Relaxed structures: Ca2PdPt5Al4

In Ca2PdPt5Al4, every Ca atom was replaced by Sr or Ce. Each began in the structure of Ca2PdPt5Al4, and the atoms and the lattice relaxed within its symmetry.

Ca2PdPt5Al4 (Cmmm), relaxed in PBEsol (VASP):
{"group": "Cmmm", "cell": {"a": 5.556, "b": 9.62, "c": 7.82}, "sites": [["Al", "8n", 0, 0.3327, 0.2496], ["Ca", "4k", 0, 0, 0.2534], ["Pd", "2b", 0, 0.5, 0], ["Pt", "2c", 0, 0.5, 0.5], ["Pt", "4e", 0.25, 0.25, 0], ["Pt", "4f", 0.25, 0.25, 0.5]]}

Ca2PdPt5Al4 (Cmmm), relaxed in r2SCAN-L (VASP):
{"group": "Cmmm", "cell": {"a": 5.628, "b": 9.743, "c": 7.818}, "sites": [["Al", "8n", 0, 0.332, 0.2501], ["Ca", "4k", 0, 0, 0.246], ["Pd", "2c", 0, 0.5, 0.5], ["Pt", "2b", 0, 0.5, 0], ["Pt", "4e", 0.25, 0.25, 0], ["Pt", "4f", 0.25, 0.25, 0.5]]}

Ca2PdPt5Al4 (Cmmm), relaxed in HSE06 (our DFT code):
{"group": "Cmmm", "cell": {"a": 5.605, "b": 9.719, "c": 7.778}, "sites": [["Al", "8n", 0, 0.3324, 0.2499], ["Ca", "4k", 0, 0, 0.2541], ["Pd", "2b", 0, 0.5, 0], ["Pt", "2c", 0, 0.5, 0.5], ["Pt", "4e", 0.25, 0.25, 0], ["Pt", "4f", 0.25, 0.25, 0.5]]}

Ca2PdPt5Al4 (Cmmm), relaxed in vdW-DF-cx (SIESTA):
{"group": "Cmmm", "cell": {"a": 5.58, "b": 9.65, "c": 7.885}, "sites": [["Al", "8n", 0, 0.3328, 0.2504], ["Ca", "4k", 0, 0, 0.2458], ["Pd", "2c", 0, 0.5, 0.5], ["Pt", "2b", 0, 0.5, 0], ["Pt", "4e", 0.25, 0.25, 0], ["Pt", "4f", 0.25, 0.25, 0.5]]}

Sr2PdPt5Al4 (Cmmm), relaxed in LDA (our DFT code):
{"group": "Cmmm", "cell": {"a": 5.596, "b": 9.703, "c": 7.749}, "sites": [["Al", "8n", 0, 0.3327, 0.2498], ["Pd", "2b", 0, 0.5, 0], ["Pt", "2c", 0, 0.5, 0.5], ["Pt", "4e", 0.25, 0.25, 0], ["Pt", "4f", 0.25, 0.25, 0.5], ["Sr", "4k", 0, 0, 0.2521]]}

Sr2PdPt5Al4 (Cmmm), relaxed in r2SCAN (our DFT code):
{"group": "Cmmm", "cell": {"a": 5.688, "b": 9.886, "c": 7.797}, "sites": [["Al", "8n", 0, 0.3321, 0.2502], ["Pd", "2b", 0, 0.5, 0], ["Pt", "2c", 0, 0.5, 0.5], ["Pt", "4e", 0.25, 0.25, 0], ["Pt", "4f", 0.25, 0.25, 0.5], ["Sr", "4k", 0, 0, 0.2522]]}

Sr2PdPt5Al4 (Cmmm), relaxed in HSEsol (our DFT code):
{"group": "Cmmm", "cell": {"a": 5.634, "b": 9.79, "c": 7.756}, "sites": [["Al", "8n", 0, 0.3322, 0.2502], ["Pd", "2b", 0, 0.5, 0], ["Pt", "2c", 0, 0.5, 0.5], ["Pt", "4e", 0.25, 0.25, 0], ["Pt", "4f", 0.25, 0.25, 0.5], ["Sr", "4k", 0, 0, 0.2524]]}

Sr2PdPt5Al4 (Cmmm), relaxed in HSE06 (our DFT code):
{"group": "Cmmm", "cell": {"a": 5.682, "b": 9.887, "c": 7.796}, "sites": [["Al", "8n", 0, 0.3319, 0.2503], ["Pd", "2b", 0, 0.5, 0], ["Pt", "2c", 0, 0.5, 0.5], ["Pt", "4e", 0.25, 0.25, 0], ["Pt", "4f", 0.25, 0.25, 0.5], ["Sr", "4k", 0, 0, 0.2525]]}

Sr2PdPt5Al4 (Cmmm), relaxed in vdW-DF-cx (SIESTA):
{"group": "Cmmm", "cell": {"a": 5.662, "b": 9.822, "c": 7.888}, "sites": [["Al", "8n", 0, 0.3326, 0.2498], ["Pd", "2b", 0, 0.5, 0], ["Pt", "2c", 0, 0.5, 0.5], ["Pt", "4e", 0.25, 0.25, 0], ["Pt", "4f", 0.25, 0.25, 0.5], ["Sr", "4k", 0, 0, 0.2525]]}

Ce2PdPt5Al4 (Cmmm), spin-polarized, relaxed in r2SCAN (our DFT code) (doubtful):
{"group": "Cmmm", "cell": {"a": 5.612, "b": 9.745, "c": 7.876}, "sites": [["Al", "8n", 0, 0.3324, 0.2494], ["Ce", "4k", 0, 0, 0.2524], ["Pd", "2b", 0, 0.5, 0], ["Pt", "2c", 0, 0.5, 0.5], ["Pt", "4e", 0.25, 0.25, 0], ["Pt", "4f", 0.25, 0.25, 0.5]]}

Ce2PdPt5Al4 (Cmmm), spin-polarized, relaxed in HSE06 (our DFT code) (doubtful):
{"group": "Cmmm", "cell": {"a": 5.611, "b": 9.739, "c": 7.878}, "sites": [["Al", "8n", 0, 0.3322, 0.2493], ["Ce", "4k", 0, 0, 0.252], ["Pd", "2b", 0, 0.5, 0], ["Pt", "2c", 0, 0.5, 0.5], ["Pt", "4e", 0.25, 0.25, 0], ["Pt", "4f", 0.25, 0.25, 0.5]]}

Ce2PdPt5Al4 (Cmmm), held on the lattice of Ca2PdPt5Al4, spin-polarized, relaxed in PBEsol (VASP):
{"group": "Cmmm", "cell": {"a": 5.556, "b": 9.62, "c": 7.82}, "sites": [["Al", "8n", 0, 0.3331, 0.2508], ["Ce", "4k", 0, 0, 0.2475], ["Pd", "2c", 0, 0.5, 0.5], ["Pt", "2b", 0, 0.5, 0], ["Pt", "4e", 0.25, 0.25, 0], ["Pt", "4f", 0.25, 0.25, 0.5]]}

Ce2PdPt5Al4 (Cmmm), held on the lattice of Ca2PdPt5Al4, spin-polarized, relaxed in r2SCAN (our DFT code) (doubtful):
{"group": "Cmmm", "cell": {"a": 5.6, "b": 9.701, "c": 7.792}, "sites": [["Al", "8n", 0, 0.3328, 0.2493], ["Ce", "4k", 0, 0, 0.252], ["Pd", "2b", 0, 0.5, 0], ["Pt", "2c", 0, 0.5, 0.5], ["Pt", "4e", 0.25, 0.25, 0], ["Pt", "4f", 0.25, 0.25, 0.5]]}

Ce2PdPt5Al4 (Cmmm), held on the lattice of Ca2PdPt5Al4, spin-polarized, relaxed in HSEsol (our DFT code):
{"group": "Cmmm", "cell": {"a": 5.56, "b": 9.631, "c": 7.741}, "sites": [["Al", "8n", 0, 0.3331, 0.2491], ["Ce", "4k", 0, 0, 0.2517], ["Pd", "2b", 0, 0.5, 0], ["Pt", "2c", 0, 0.5, 0.5], ["Pt", "4e", 0.25, 0.25, 0], ["Pt", "4f", 0.25, 0.25, 0.5]]}

Ce2PdPt5Al4 (Cmmm), held on the lattice of Ca2PdPt5Al4, spin-polarized, relaxed in HSE06 (our DFT code):
{"group": "Cmmm", "cell": {"a": 5.605, "b": 9.719, "c": 7.778}, "sites": [["Al", "8n", 0, 0.3329, 0.2491], ["Ce", "4k", 0, 0, 0.2516], ["Pd", "2b", 0, 0.5, 0], ["Pt", "2c", 0, 0.5, 0.5], ["Pt", "4e", 0.25, 0.25, 0], ["Pt", "4f", 0.25, 0.25, 0.5]]}
